Relaxed surfaces of Zr2AgH3 (P4/mmm)

Miller indices refer to the conventional cell with roughly a = 3.3 Å, c = 25.8 Å. A slab's termination, or an adsorbate's site, needn't be the most stable one. Unless it was free, the lattice is the bulk crystal's, which may come from another functional.

A (001) slab (4 Ag, 12 H and 8 Zr atoms), relaxed in RPBE with the first 20 atoms held:
24
Lattice="3.2909 0 0 0 3.2909 0 0 0 39.9589" pbc="T T F"
H 1.645 0 10.693
H 0 1.645 10.693
Zr 0 0 12.016
H 1.645 0 13.309
H 0 1.645 13.309
Zr 1.645 1.645 14.61
H 1.645 0 15.905
H 0 1.645 15.905
Zr 0 0 17.2
H 1.645 0 18.495
H 0 1.645 18.495
Zr 1.645 1.645 19.789
H 1.645 0 21.091
H 0 1.645 21.091
Zr 0 0 22.383
H 1.645 0 23.707
H 0 1.645 23.707
Zr 1.645 1.645 24.997
Ag 0 0 26.9
Ag 1.645 1.645 28.609
Ag 0 0 7.464
Zr 1.645 1.645 9.401
Zr 0 0 30.517
Ag 1.645 1.645 32.493

A (001) slab with H added as an adsorbate (16 Ag, 49 H and 32 Zr atoms), relaxed in RPBE with the first 80 atoms held:
97
Lattice="6.5818 0 0 0 6.5818 0 0 0 39.9589" pbc="T T F"
Ag 1.645 1.645 6.216
Ag 4.936 1.645 6.216
Ag 1.645 4.936 6.216
Ag 4.936 4.936 6.216
Zr 0 0 8.192
Zr 3.291 0 8.192
Zr 0 3.291 8.192
Zr 3.291 3.291 8.192
Ag 1.645 1.645 10.1
Ag 4.936 1.645 10.1
Ag 1.645 4.936 10.1
Ag 4.936 4.936 10.1
Ag 0 0 11.809
Ag 3.291 0 11.809
Ag 0 3.291 11.809
Ag 3.291 3.291 11.809
Zr 1.645 1.645 13.712
Zr 4.936 1.645 13.712
Zr 1.645 4.936 13.712
Zr 4.936 4.936 13.712
H 1.645 0 15.002
H 4.936 0 15.002
H 0 1.645 15.002
H 3.291 1.645 15.002
H 1.645 3.291 15.002
H 4.936 3.291 15.002
H 0 4.936 15.002
H 3.291 4.936 15.002
Zr 0 0 16.326
Zr 3.291 0 16.326
Zr 0 3.291 16.326
Zr 3.291 3.291 16.326
H 1.645 0 17.618
H 4.936 0 17.618
H 0 1.645 17.618
H 3.291 1.645 17.618
H 1.645 3.291 17.618
H 4.936 3.291 17.618
H 0 4.936 17.618
H 3.291 4.936 17.618
Zr 1.645 1.645 18.92
Zr 4.936 1.645 18.92
Zr 1.645 4.936 18.92
Zr 4.936 4.936 18.92
H 1.645 0 20.214
H 4.936 0 20.214
H 0 1.645 20.214
H 3.291 1.645 20.214
H 1.645 3.291 20.214
H 4.936 3.291 20.214
H 0 4.936 20.214
H 3.291 4.936 20.214
Zr 0 0 21.509
Zr 3.291 0 21.509
Zr 0 3.291 21.509
Zr 3.291 3.291 21.509
H 1.645 0 22.804
H 4.936 0 22.804
H 0 1.645 22.804
H 3.291 1.645 22.804
H 1.645 3.291 22.804
H 4.936 3.291 22.804
H 0 4.936 22.804
H 3.291 4.936 22.804
Zr 1.645 1.645 24.099
Zr 4.936 1.645 24.099
Zr 1.645 4.936 24.099
Zr 4.936 4.936 24.099
H 1.645 0 25.4
H 4.936 0 25.4
H 0 1.645 25.4
H 3.291 1.645 25.4
H 1.645 3.291 25.4
H 4.936 3.291 25.4
H 0 4.936 25.4
H 3.291 4.936 25.4
Zr 0 0 26.692
Zr 3.291 0 26.692
Zr 0 3.291 26.692
Zr 3.291 3.291 26.692
H 0 1.645 27.994
H 3.291 1.645 27.993
H 1.649 3.302 28.009
H 4.933 3.302 28.009
H 0 4.936 28.003
H 3.291 4.936 28.023
H 1.649 6.571 28.009
H 4.933 6.571 28.009
Zr 1.651 1.645 29.271
Zr 4.931 1.645 29.271
Zr 1.592 4.936 29.337
Zr 4.99 4.936 29.337
H 0 4.936 30.62
Ag 3.291 0.012 31.216
Ag 3.291 3.278 31.216
Ag 0 0.242 31.335
Ag 0 3.049 31.335

A (001) slab with H added as an adsorbate (16 Ag, 49 H and 32 Zr atoms), relaxed in RPBE with the first 88 atoms held:
97
Lattice="6.5818 0 0 0 6.5818 0 0 0 39.9589" pbc="T T F"
Ag 0 0 6.214
Ag 3.291 0 6.214
Ag 0 3.291 6.214
Ag 3.291 3.291 6.214
Zr 1.645 1.645 8.151
Zr 4.936 1.645 8.151
Zr 1.645 4.936 8.151
Zr 4.936 4.936 8.151
H 1.645 0 9.443
H 4.936 0 9.443
H 0 1.645 9.443
H 3.291 1.645 9.443
H 1.645 3.291 9.443
H 4.936 3.291 9.443
H 0 4.936 9.443
H 3.291 4.936 9.443
Zr 0 0 10.766
Zr 3.291 0 10.766
Zr 0 3.291 10.766
Zr 3.291 3.291 10.766
H 1.645 0 12.059
H 4.936 0 12.059
H 0 1.645 12.059
H 3.291 1.645 12.059
H 1.645 3.291 12.059
H 4.936 3.291 12.059
H 0 4.936 12.059
H 3.291 4.936 12.059
Zr 1.645 1.645 13.36
Zr 4.936 1.645 13.36
Zr 1.645 4.936 13.36
Zr 4.936 4.936 13.36
H 1.645 0 14.655
H 4.936 0 14.655
H 0 1.645 14.655
H 3.291 1.645 14.655
H 1.645 3.291 14.655
H 4.936 3.291 14.655
H 0 4.936 14.655
H 3.291 4.936 14.655
Zr 0 0 15.95
Zr 3.291 0 15.95
Zr 0 3.291 15.95
Zr 3.291 3.291 15.95
H 1.645 0 17.245
H 4.936 0 17.245
H 0 1.645 17.245
H 3.291 1.645 17.245
H 1.645 3.291 17.245
H 4.936 3.291 17.245
H 0 4.936 17.245
H 3.291 4.936 17.245
Zr 1.645 1.645 18.539
Zr 4.936 1.645 18.539
Zr 1.645 4.936 18.539
Zr 4.936 4.936 18.539
H 1.645 0 19.841
H 4.936 0 19.841
H 0 1.645 19.841
H 3.291 1.645 19.841
H 1.645 3.291 19.841
H 4.936 3.291 19.841
H 0 4.936 19.841
H 3.291 4.936 19.841
Zr 0 0 21.133
Zr 3.291 0 21.133
Zr 0 3.291 21.133
Zr 3.291 3.291 21.133
H 1.645 0 22.457
H 4.936 0 22.457
H 0 1.645 22.457
H 3.291 1.645 22.457
H 1.645 3.291 22.457
H 4.936 3.291 22.457
H 0 4.936 22.457
H 3.291 4.936 22.457
Zr 1.645 1.645 23.747
Zr 4.936 1.645 23.747
Zr 1.645 4.936 23.747
Zr 4.936 4.936 23.747
Ag 0 0 25.65
Ag 3.291 0 25.65
Ag 0 3.291 25.65
Ag 3.291 3.291 25.65
Ag 1.645 1.645 27.359
Ag 4.936 1.645 27.359
Ag 1.645 4.936 27.359
Ag 4.936 4.936 27.359
Zr 3.291 0.007 29.23
Zr 3.291 3.284 29.23
Zr 0 3.338 29.3
Zr 0 6.535 29.3
H 0 4.936 30.557
Ag 1.658 1.645 31.224
Ag 4.924 1.645 31.224
Ag 1.889 4.936 31.311
Ag 4.693 4.936 31.311

A (001) slab with H added as an adsorbate (16 Ag, 49 H and 32 Zr atoms), relaxed in RPBE with the first 88 atoms held:
97
Lattice="6.5818 0 0 0 6.5818 0 0 0 39.9589" pbc="T T F"
Ag 0 0 6.214
Ag 3.291 0 6.214
Ag 0 3.291 6.214
Ag 3.291 3.291 6.214
Zr 1.645 1.645 8.151
Zr 4.936 1.645 8.151
Zr 1.645 4.936 8.151
Zr 4.936 4.936 8.151
H 1.645 0 9.443
H 4.936 0 9.443
H 0 1.645 9.443
H 3.291 1.645 9.443
H 1.645 3.291 9.443
H 4.936 3.291 9.443
H 0 4.936 9.443
H 3.291 4.936 9.443
Zr 0 0 10.766
Zr 3.291 0 10.766
Zr 0 3.291 10.766
Zr 3.291 3.291 10.766
H 1.645 0 12.059
H 4.936 0 12.059
H 0 1.645 12.059
H 3.291 1.645 12.059
H 1.645 3.291 12.059
H 4.936 3.291 12.059
H 0 4.936 12.059
H 3.291 4.936 12.059
Zr 1.645 1.645 13.36
Zr 4.936 1.645 13.36
Zr 1.645 4.936 13.36
Zr 4.936 4.936 13.36
H 1.645 0 14.655
H 4.936 0 14.655
H 0 1.645 14.655
H 3.291 1.645 14.655
H 1.645 3.291 14.655
H 4.936 3.291 14.655
H 0 4.936 14.655
H 3.291 4.936 14.655
Zr 0 0 15.95
Zr 3.291 0 15.95
Zr 0 3.291 15.95
Zr 3.291 3.291 15.95
H 1.645 0 17.245
H 4.936 0 17.245
H 0 1.645 17.245
H 3.291 1.645 17.245
H 1.645 3.291 17.245
H 4.936 3.291 17.245
H 0 4.936 17.245
H 3.291 4.936 17.245
Zr 1.645 1.645 18.539
Zr 4.936 1.645 18.539
Zr 1.645 4.936 18.539
Zr 4.936 4.936 18.539
H 1.645 0 19.841
H 4.936 0 19.841
H 0 1.645 19.841
H 3.291 1.645 19.841
H 1.645 3.291 19.841
H 4.936 3.291 19.841
H 0 4.936 19.841
H 3.291 4.936 19.841
Zr 0 0 21.133
Zr 3.291 0 21.133
Zr 0 3.291 21.133
Zr 3.291 3.291 21.133
H 1.645 0 22.457
H 4.936 0 22.457
H 0 1.645 22.457
H 3.291 1.645 22.457
H 1.645 3.291 22.457
H 4.936 3.291 22.457
H 0 4.936 22.457
H 3.291 4.936 22.457
Zr 1.645 1.645 23.747
Zr 4.936 1.645 23.747
Zr 1.645 4.936 23.747
Zr 4.936 4.936 23.747
Ag 0 0 25.65
Ag 3.291 0 25.65
Ag 0 3.291 25.65
Ag 3.291 3.291 25.65
Ag 1.645 1.645 27.359
Ag 4.936 1.645 27.359
Ag 1.645 4.936 27.359
Ag 4.936 4.936 27.359
Zr 6.575 3.3 29.211
Zr 3.3 6.575 29.211
Zr 3.284 3.284 29.279
Zr 0.009 0.009 29.448
Ag 1.692 1.692 31.232
Ag 4.867 1.695 31.232
Ag 1.695 4.867 31.232
Ag 4.872 4.872 31.234
H 0.126 0.126 31.463

A (001) slab with H added as an adsorbate (16 Ag, 49 H and 32 Zr atoms), relaxed in RPBE with the first 80 atoms held:
97
Lattice="6.5818 0 0 0 6.5818 0 0 0 39.9589" pbc="T T F"
Ag 1.645 1.645 6.216
Ag 4.936 1.645 6.216
Ag 1.645 4.936 6.216
Ag 4.936 4.936 6.216
Zr 0 0 8.192
Zr 3.291 0 8.192
Zr 0 3.291 8.192
Zr 3.291 3.291 8.192
Ag 1.645 1.645 10.1
Ag 4.936 1.645 10.1
Ag 1.645 4.936 10.1
Ag 4.936 4.936 10.1
Ag 0 0 11.809
Ag 3.291 0 11.809
Ag 0 3.291 11.809
Ag 3.291 3.291 11.809
Zr 1.645 1.645 13.712
Zr 4.936 1.645 13.712
Zr 1.645 4.936 13.712
Zr 4.936 4.936 13.712
H 1.645 0 15.002
H 4.936 0 15.002
H 0 1.645 15.002
H 3.291 1.645 15.002
H 1.645 3.291 15.002
H 4.936 3.291 15.002
H 0 4.936 15.002
H 3.291 4.936 15.002
Zr 0 0 16.326
Zr 3.291 0 16.326
Zr 0 3.291 16.326
Zr 3.291 3.291 16.326
H 1.645 0 17.618
H 4.936 0 17.618
H 0 1.645 17.618
H 3.291 1.645 17.618
H 1.645 3.291 17.618
H 4.936 3.291 17.618
H 0 4.936 17.618
H 3.291 4.936 17.618
Zr 1.645 1.645 18.92
Zr 4.936 1.645 18.92
Zr 1.645 4.936 18.92
Zr 4.936 4.936 18.92
H 1.645 0 20.214
H 4.936 0 20.214
H 0 1.645 20.214
H 3.291 1.645 20.214
H 1.645 3.291 20.214
H 4.936 3.291 20.214
H 0 4.936 20.214
H 3.291 4.936 20.214
Zr 0 0 21.509
Zr 3.291 0 21.509
Zr 0 3.291 21.509
Zr 3.291 3.291 21.509
H 1.645 0 22.804
H 4.936 0 22.804
H 0 1.645 22.804
H 3.291 1.645 22.804
H 1.645 3.291 22.804
H 4.936 3.291 22.804
H 0 4.936 22.804
H 3.291 4.936 22.804
Zr 1.645 1.645 24.099
Zr 4.936 1.645 24.099
Zr 1.645 4.936 24.099
Zr 4.936 4.936 24.099
H 1.645 0 25.4
H 4.936 0 25.4
H 0 1.645 25.4
H 3.291 1.645 25.4
H 1.645 3.291 25.4
H 4.936 3.291 25.4
H 0 4.936 25.4
H 3.291 4.936 25.4
Zr 0 0 26.692
Zr 3.291 0 26.692
Zr 0 3.291 26.692
Zr 3.291 3.291 26.692
H 1.645 0.038 28.013
H 0.018 1.651 28.025
H 3.273 1.651 28.025
H 1.645 3.299 28.037
H 4.936 3.282 28.012
H 3.296 4.934 28.008
H 6.576 4.934 28.008
H 4.936 6.558 28
Zr 4.936 1.605 29.27
Zr 4.936 4.927 29.311
Zr 1.645 4.992 29.277
Zr 1.645 1.664 29.416
Ag 3.342 3.312 31.222
Ag 6.531 3.312 31.222
Ag 3.344 6.51 31.257
Ag 6.529 6.51 31.257
H 1.645 2.105 31.462

A (001) slab with N added as an adsorbate (16 Ag, 48 H, 1 N and 32 Zr atoms), relaxed in RPBE with the first 88 atoms held:
97
Lattice="6.5818 0 0 0 6.5818 0 0 0 39.9589" pbc="T T F"
Ag 0 0 6.214
Ag 3.291 0 6.214
Ag 0 3.291 6.214
Ag 3.291 3.291 6.214
Zr 1.645 1.645 8.151
Zr 4.936 1.645 8.151
Zr 1.645 4.936 8.151
Zr 4.936 4.936 8.151
H 1.645 0 9.443
H 4.936 0 9.443
H 0 1.645 9.443
H 3.291 1.645 9.443
H 1.645 3.291 9.443
H 4.936 3.291 9.443
H 0 4.936 9.443
H 3.291 4.936 9.443
Zr 0 0 10.766
Zr 3.291 0 10.766
Zr 0 3.291 10.766
Zr 3.291 3.291 10.766
H 1.645 0 12.059
H 4.936 0 12.059
H 0 1.645 12.059
H 3.291 1.645 12.059
H 1.645 3.291 12.059
H 4.936 3.291 12.059
H 0 4.936 12.059
H 3.291 4.936 12.059
Zr 1.645 1.645 13.36
Zr 4.936 1.645 13.36
Zr 1.645 4.936 13.36
Zr 4.936 4.936 13.36
H 1.645 0 14.655
H 4.936 0 14.655
H 0 1.645 14.655
H 3.291 1.645 14.655
H 1.645 3.291 14.655
H 4.936 3.291 14.655
H 0 4.936 14.655
H 3.291 4.936 14.655
Zr 0 0 15.95
Zr 3.291 0 15.95
Zr 0 3.291 15.95
Zr 3.291 3.291 15.95
H 1.645 0 17.245
H 4.936 0 17.245
H 0 1.645 17.245
H 3.291 1.645 17.245
H 1.645 3.291 17.245
H 4.936 3.291 17.245
H 0 4.936 17.245
H 3.291 4.936 17.245
Zr 1.645 1.645 18.539
Zr 4.936 1.645 18.539
Zr 1.645 4.936 18.539
Zr 4.936 4.936 18.539
H 1.645 0 19.841
H 4.936 0 19.841
H 0 1.645 19.841
H 3.291 1.645 19.841
H 1.645 3.291 19.841
H 4.936 3.291 19.841
H 0 4.936 19.841
H 3.291 4.936 19.841
Zr 0 0 21.133
Zr 3.291 0 21.133
Zr 0 3.291 21.133
Zr 3.291 3.291 21.133
H 1.645 0 22.457
H 4.936 0 22.457
H 0 1.645 22.457
H 3.291 1.645 22.457
H 1.645 3.291 22.457
H 4.936 3.291 22.457
H 0 4.936 22.457
H 3.291 4.936 22.457
Zr 1.645 1.645 23.747
Zr 4.936 1.645 23.747
Zr 1.645 4.936 23.747
Zr 4.936 4.936 23.747
Ag 0 0 25.65
Ag 3.291 0 25.65
Ag 0 3.291 25.65
Ag 3.291 3.291 25.65
Ag 1.645 1.645 27.359
Ag 4.936 1.645 27.359
Ag 1.645 4.936 27.359
Ag 4.936 4.936 27.359
Zr 3.326 3.291 29.221
Zr 6.547 3.291 29.221
Zr 0.016 0 29.39
Zr 3.275 0 29.39
N 1.645 0 30.569
Ag 4.936 1.766 31.267
Ag 4.936 4.816 31.267
Ag 1.645 1.99 31.364
Ag 1.645 4.592 31.364

A (001) slab with N added as an adsorbate (16 Ag, 48 H, 1 N and 32 Zr atoms), relaxed in RPBE with the first 80 atoms held:
97
Lattice="6.5818 0 0 0 6.5818 0 0 0 39.9589" pbc="T T F"
Ag 1.645 1.645 6.216
Ag 4.936 1.645 6.216
Ag 1.645 4.936 6.216
Ag 4.936 4.936 6.216
Zr 0 0 8.192
Zr 3.291 0 8.192
Zr 0 3.291 8.192
Zr 3.291 3.291 8.192
Ag 1.645 1.645 10.1
Ag 4.936 1.645 10.1
Ag 1.645 4.936 10.1
Ag 4.936 4.936 10.1
Ag 0 0 11.809
Ag 3.291 0 11.809
Ag 0 3.291 11.809
Ag 3.291 3.291 11.809
Zr 1.645 1.645 13.712
Zr 4.936 1.645 13.712
Zr 1.645 4.936 13.712
Zr 4.936 4.936 13.712
H 1.645 0 15.002
H 4.936 0 15.002
H 0 1.645 15.002
H 3.291 1.645 15.002
H 1.645 3.291 15.002
H 4.936 3.291 15.002
H 0 4.936 15.002
H 3.291 4.936 15.002
Zr 0 0 16.326
Zr 3.291 0 16.326
Zr 0 3.291 16.326
Zr 3.291 3.291 16.326
H 1.645 0 17.618
H 4.936 0 17.618
H 0 1.645 17.618
H 3.291 1.645 17.618
H 1.645 3.291 17.618
H 4.936 3.291 17.618
H 0 4.936 17.618
H 3.291 4.936 17.618
Zr 1.645 1.645 18.92
Zr 4.936 1.645 18.92
Zr 1.645 4.936 18.92
Zr 4.936 4.936 18.92
H 1.645 0 20.214
H 4.936 0 20.214
H 0 1.645 20.214
H 3.291 1.645 20.214
H 1.645 3.291 20.214
H 4.936 3.291 20.214
H 0 4.936 20.214
H 3.291 4.936 20.214
Zr 0 0 21.509
Zr 3.291 0 21.509
Zr 0 3.291 21.509
Zr 3.291 3.291 21.509
H 1.645 0 22.804
H 4.936 0 22.804
H 0 1.645 22.804
H 3.291 1.645 22.804
H 1.645 3.291 22.804
H 4.936 3.291 22.804
H 0 4.936 22.804
H 3.291 4.936 22.804
Zr 1.645 1.645 24.099
Zr 4.936 1.645 24.099
Zr 1.645 4.936 24.099
Zr 4.936 4.936 24.099
H 1.645 0 25.4
H 4.936 0 25.4
H 0 1.645 25.4
H 3.291 1.645 25.4
H 1.645 3.291 25.4
H 4.936 3.291 25.4
H 0 4.936 25.4
H 3.291 4.936 25.4
Zr 0 0 26.692
Zr 3.291 0 26.692
Zr 0 3.291 26.692
Zr 3.291 3.291 26.692
H 3.291 4.936 27.944
H 1.657 -0.001 27.999
H 4.925 -0.001 27.999
H 0 1.645 27.997
H 3.291 1.645 27.99
H 1.657 3.291 27.999
H 4.925 3.291 27.999
H 0 4.936 27.968
Zr 1.664 1.645 29.273
Zr 4.918 1.645 29.273
Zr 1.579 4.936 29.377
Zr 5.003 4.936 29.377
N 0 4.936 30.663
Ag 3.291 0.103 31.231
Ag 3.291 3.188 31.231
Ag 0 0.345 31.418
Ag 0 2.946 31.418

A (001) slab (16 Ag, 48 H and 32 Zr atoms), relaxed in RPBE with the first 88 atoms held:
96
Lattice="6.5818 0 0 0 6.5818 0 0 0 39.9589" pbc="T T F"
Ag 0 0 6.214
Ag 3.291 0 6.214
Ag 0 3.291 6.214
Ag 3.291 3.291 6.214
Zr 1.645 1.645 8.151
Zr 4.936 1.645 8.151
Zr 1.645 4.936 8.151
Zr 4.936 4.936 8.151
H 1.645 0 9.443
H 4.936 0 9.443
H 0 1.645 9.443
H 3.291 1.645 9.443
H 1.645 3.291 9.443
H 4.936 3.291 9.443
H 0 4.936 9.443
H 3.291 4.936 9.443
Zr 0 0 10.766
Zr 3.291 0 10.766
Zr 0 3.291 10.766
Zr 3.291 3.291 10.766
H 1.645 0 12.059
H 4.936 0 12.059
H 0 1.645 12.059
H 3.291 1.645 12.059
H 1.645 3.291 12.059
H 4.936 3.291 12.059
H 0 4.936 12.059
H 3.291 4.936 12.059
Zr 1.645 1.645 13.36
Zr 4.936 1.645 13.36
Zr 1.645 4.936 13.36
Zr 4.936 4.936 13.36
H 1.645 0 14.655
H 4.936 0 14.655
H 0 1.645 14.655
H 3.291 1.645 14.655
H 1.645 3.291 14.655
H 4.936 3.291 14.655
H 0 4.936 14.655
H 3.291 4.936 14.655
Zr 0 0 15.95
Zr 3.291 0 15.95
Zr 0 3.291 15.95
Zr 3.291 3.291 15.95
H 1.645 0 17.245
H 4.936 0 17.245
H 0 1.645 17.245
H 3.291 1.645 17.245
H 1.645 3.291 17.245
H 4.936 3.291 17.245
H 0 4.936 17.245
H 3.291 4.936 17.245
Zr 1.645 1.645 18.539
Zr 4.936 1.645 18.539
Zr 1.645 4.936 18.539
Zr 4.936 4.936 18.539
H 1.645 0 19.841
H 4.936 0 19.841
H 0 1.645 19.841
H 3.291 1.645 19.841
H 1.645 3.291 19.841
H 4.936 3.291 19.841
H 0 4.936 19.841
H 3.291 4.936 19.841
Zr 0 0 21.133
Zr 3.291 0 21.133
Zr 0 3.291 21.133
Zr 3.291 3.291 21.133
H 1.645 0 22.457
H 4.936 0 22.457
H 0 1.645 22.457
H 3.291 1.645 22.457
H 1.645 3.291 22.457
H 4.936 3.291 22.457
H 0 4.936 22.457
H 3.291 4.936 22.457
Zr 1.645 1.645 23.747
Zr 4.936 1.645 23.747
Zr 1.645 4.936 23.747
Zr 4.936 4.936 23.747
Ag 0 0 25.65
Ag 3.291 0 25.65
Ag 0 3.291 25.65
Ag 3.291 3.291 25.65
Ag 1.645 1.645 27.359
Ag 4.936 1.645 27.359
Ag 1.645 4.936 27.359
Ag 4.936 4.936 27.359
Zr 0 0 29.269
Zr 3.291 0 29.269
Zr 0.001 3.291 29.266
Zr 3.29 3.291 29.266
Ag 4.936 1.65 31.238
Ag 1.645 1.654 31.231
Ag 1.645 4.927 31.231
Ag 4.936 4.932 31.238
